Relaxed structures from a DFT study of C on Se's site in free-standing monolayer GaSe

They can include metastable forms and reference structures, such as a clean host or a free molecule. Learned potentials proposed many of the starting structures, and made any amorphous part.

A slab (CGa72Se71, charge -1, net moment 1 μB), relaxed in rev-vdW-DF2:
144
Lattice="22.7553 0 0 -11.3777 19.7067 0 0 0 21" pbc="T T F"
Se 0.001 2.19 8.055
Se 3.791 2.187 8.09
Se 7.583 2.191 8.13
Se 11.377 2.191 8.133
Se 15.172 2.191 8.129
Se 18.965 2.186 8.092
Se -1.892 5.475 8.092
Se 1.892 5.475 8.094
Se 5.684 5.471 8.126
Se 9.48 5.474 8.135
Se 13.276 5.474 8.135
Se 17.072 5.471 8.125
Se -3.792 8.756 8.13
Se 0 8.763 8.114
Se 3.793 8.757 8.13
Se 7.584 8.758 8.136
Se 11.377 8.759 8.139
Se 15.172 8.758 8.135
Se -5.69 12.042 8.134
Se -1.897 12.045 8.126
Se 1.897 12.044 8.126
Se 5.69 12.042 8.134
Se 9.481 12.045 8.136
Se 13.274 12.045 8.136
Se -7.587 15.329 8.129
Se -3.792 15.326 8.126
Se 0 15.328 8.128
Se 3.792 15.326 8.125
Se 7.587 15.329 8.129
Se 11.378 15.334 8.125
Se -9.479 18.616 8.094
Se -5.685 18.61 8.115
Se -1.895 18.612 8.125
Se 1.894 18.612 8.125
Se 5.685 18.61 8.114
Se 9.479 18.615 8.091
Ga -0.002 0.028 9.323
Ga 3.78 0.01 9.283
Ga 7.578 -0.002 9.3
Ga 11.378 -0.002 9.305
Ga 15.177 -0.002 9.299
Ga 18.976 0.007 9.283
Ga -1.872 3.271 9.323
Ga 1.875 3.271 9.323
Ga 5.657 3.269 9.295
Ga 9.474 3.28 9.31
Ga 13.281 3.279 9.31
Ga 17.098 3.27 9.295
Ga -3.763 6.548 9.295
Ga -0.001 6.555 9.285
Ga 3.765 6.55 9.296
Ga 7.572 6.561 9.308
Ga 11.378 6.565 9.313
Ga 15.184 6.561 9.308
Ga -5.681 9.85 9.31
Ga -1.891 9.848 9.3
Ga 1.891 9.848 9.3
Ga 5.681 9.85 9.311
Ga 9.478 9.856 9.314
Ga 13.277 9.855 9.313
Ga -7.584 13.147 9.31
Ga -3.791 13.139 9.306
Ga 0 13.136 9.304
Ga 3.791 13.139 9.306
Ga 7.584 13.146 9.31
Ga 11.378 13.154 9.308
Ga -5.691 16.43 9.3
Ga -1.898 16.424 9.304
Ga 1.898 16.424 9.303
Ga 5.691 16.43 9.299
Ga -9.484 16.456 9.295
Ga 9.484 16.457 9.295
Ga 3.77 0.016 11.746
Ga 18.987 0.013 11.746
Ga 0 6.543 11.748
Ga 7.572 0 11.757
Ga 11.378 -0.001 11.763
Ga 15.183 0.001 11.756
Ga -0.001 0.279 11.803
Ga -1.654 3.144 11.803
Ga 1.654 3.144 11.803
Ga 5.62 3.269 11.754
Ga 9.465 3.279 11.768
Ga 13.29 3.279 11.767
Ga 17.136 3.27 11.753
Ga -3.745 6.517 11.754
Ga 3.746 6.517 11.754
Ga 7.566 6.558 11.766
Ga 11.378 6.564 11.77
Ga 15.19 6.558 11.765
Ga -5.676 9.843 11.768
Ga -1.89 9.842 11.758
Ga 1.89 9.842 11.758
Ga 5.675 9.843 11.769
Ga 9.477 9.856 11.771
Ga 13.279 9.856 11.771
Ga -3.792 13.139 11.764
Ga 0 13.134 11.762
Ga 3.792 13.139 11.764
Ga -7.588 13.155 11.768
Ga 7.588 13.155 11.768
Ga 11.378 13.16 11.765
Ga -5.696 16.433 11.757
Ga -1.9 16.425 11.762
Ga 1.9 16.425 11.762
Ga 5.696 16.434 11.757
Ga -9.502 16.488 11.754
Ga 9.503 16.489 11.754
C 0 2.189 12.274
Se 3.722 2.188 12.92
Se 7.554 2.191 12.928
Se 11.378 2.189 12.939
Se 15.201 2.191 12.927
Se 19.034 2.187 12.917
Se -1.859 5.413 12.919
Se 1.86 5.414 12.917
Se 5.669 5.462 12.933
Se 9.475 5.472 12.943
Se 13.281 5.472 12.943
Se 17.087 5.462 12.933
Se -3.778 8.731 12.928
Se 0 8.747 12.931
Se 3.778 8.731 12.929
Se 7.579 8.754 12.944
Se 11.378 8.759 12.945
Se 15.176 8.754 12.943
Se -5.688 12.043 12.94
Se -1.897 12.038 12.938
Se 1.896 12.038 12.938
Se 5.688 12.044 12.941
Se 9.483 12.051 12.944
Se 13.273 12.051 12.943
Se -3.797 15.33 12.938
Se 0 15.328 12.937
Se 3.797 15.33 12.937
Se -7.602 15.354 12.929
Se 7.602 15.354 12.927
Se 11.378 15.351 12.933
Se -5.7 18.618 12.929
Se -1.9 18.615 12.937
Se 1.901 18.615 12.937
Se 5.7 18.619 12.929
Se -9.515 18.675 12.916
Se 9.515 18.674 12.919

A slab (CGa72Se71, charge -2), relaxed in rev-vdW-DF2:
144
Lattice="22.7553 0 0 -11.3777 19.7067 0 0 0 21" pbc="T T F"
Se 0.002 2.19 8.122
Se 3.79 2.177 8.069
Se 7.585 2.189 8.113
Se 11.378 2.19 8.115
Se 15.172 2.189 8.113
Se 18.967 2.176 8.07
Se -1.883 5.477 8.071
Se 1.884 5.478 8.07
Se 5.677 5.467 8.114
Se 9.479 5.472 8.118
Se 13.277 5.473 8.118
Se 17.08 5.466 8.113
Se -3.792 8.757 8.112
Se 0 8.765 8.106
Se 3.793 8.759 8.111
Se 7.583 8.756 8.117
Se 11.378 8.758 8.122
Se 15.173 8.756 8.118
Se -5.689 12.043 8.115
Se -1.897 12.046 8.108
Se 1.897 12.046 8.108
Se 5.69 12.043 8.114
Se 9.482 12.046 8.117
Se 13.274 12.046 8.118
Se -7.585 15.328 8.112
Se -3.79 15.326 8.108
Se 0 15.328 8.113
Se 3.79 15.325 8.108
Se 7.586 15.328 8.112
Se 11.378 15.342 8.113
Se -9.473 18.622 8.074
Se -5.684 18.609 8.109
Se -1.893 18.611 8.108
Se 1.893 18.61 8.108
Se 5.683 18.609 8.107
Se 9.471 18.621 8.068
Ga 3.768 0.016 9.277
Ga 18.987 0.013 9.275
Ga 5.64 3.254 9.277
Ga 9.472 3.276 9.292
Ga 13.284 3.276 9.291
Ga 17.117 3.254 9.276
Ga -3.742 6.541 9.277
Ga 0 6.542 9.275
Ga 3.743 6.543 9.276
Ga 7.562 6.555 9.288
Ga 11.378 6.562 9.293
Ga 15.194 6.555 9.288
Ga -5.676 9.848 9.291
Ga -1.889 9.847 9.284
Ga 1.89 9.847 9.283
Ga 5.677 9.849 9.29
Ga 9.476 9.857 9.292
Ga 13.28 9.857 9.293
Ga -3.79 13.139 9.287
Ga 0 13.134 9.286
Ga 3.791 13.139 9.286
Ga -7.583 13.151 9.291
Ga 7.583 13.151 9.29
Ga 11.378 13.165 9.288
Ga -5.691 16.431 9.285
Ga -1.899 16.424 9.286
Ga 1.899 16.424 9.286
Ga 5.691 16.431 9.284
Ga -9.479 16.479 9.278
Ga 9.48 16.48 9.277
Ga -3.801 19.704 9.285
Ga 0 19.704 9.287
Ga 3.801 19.704 9.284
Ga -0.003 0.011 9.394
Ga -1.885 3.278 9.392
Ga 1.89 3.282 9.393
Ga 3.757 0.023 11.746
Ga 7.571 0 11.742
Ga 15.184 0 11.741
Ga 18.999 0.019 11.745
Ga 5.595 3.253 11.737
Ga 9.461 3.274 11.749
Ga 13.294 3.274 11.748
Ga 17.161 3.253 11.737
Ga -3.718 6.503 11.737
Ga 0.001 6.528 11.745
Ga 3.719 6.504 11.736
Ga 7.556 6.552 11.745
Ga 15.2 6.551 11.745
Ga -5.669 9.841 11.748
Ga -1.889 9.841 11.741
Ga 1.889 9.84 11.74
Ga 5.67 9.842 11.747
Ga -3.791 13.139 11.745
Ga 0 13.132 11.744
Ga 3.791 13.139 11.744
Ga -7.586 13.16 11.748
Ga 7.586 13.16 11.747
Ga 11.378 13.172 11.745
Ga -5.696 16.435 11.742
Ga -1.901 16.425 11.745
Ga 1.901 16.425 11.744
Ga 5.696 16.435 11.741
Ga -9.501 16.518 11.738
Ga 9.501 16.519 11.737
Ga 0 19.704 11.746
Ga 11.378 6.56 11.75
Ga 9.474 9.858 11.75
Ga 13.282 9.857 11.75
Ga -0.002 0.375 11.87
Ga -1.572 3.096 11.867
Ga 1.57 3.096 11.868
C -0.002 2.19 12.565
Se 3.733 2.18 12.932
Se 7.556 2.192 12.908
Se 11.378 2.189 12.919
Se 15.2 2.191 12.907
Se 19.024 2.178 12.929
Se -1.856 5.426 12.928
Se 1.858 5.428 12.928
Se 5.663 5.459 12.905
Se 9.473 5.471 12.92
Se 13.283 5.471 12.92
Se 17.094 5.458 12.906
Se -3.779 8.732 12.907
Se 3.78 8.732 12.906
Se 0 8.757 12.911
Se 7.578 8.753 12.919
Se 11.378 8.758 12.921
Se 15.178 8.752 12.92
Se -5.688 12.043 12.919
Se -1.897 12.041 12.919
Se 1.897 12.041 12.918
Se 5.688 12.043 12.918
Se 9.483 12.052 12.92
Se 13.273 12.052 12.92
Se -3.795 15.328 12.92
Se 0 15.327 12.917
Se 3.795 15.327 12.918
Se -7.601 15.351 12.908
Se 7.602 15.352 12.906
Se 11.377 15.358 12.906
Se -5.69 18.613 12.912
Se -1.897 18.613 12.92
Se 1.898 18.613 12.919
Se 5.69 18.613 12.911
Se -9.502 18.669 12.928
Se 9.501 18.668 12.931
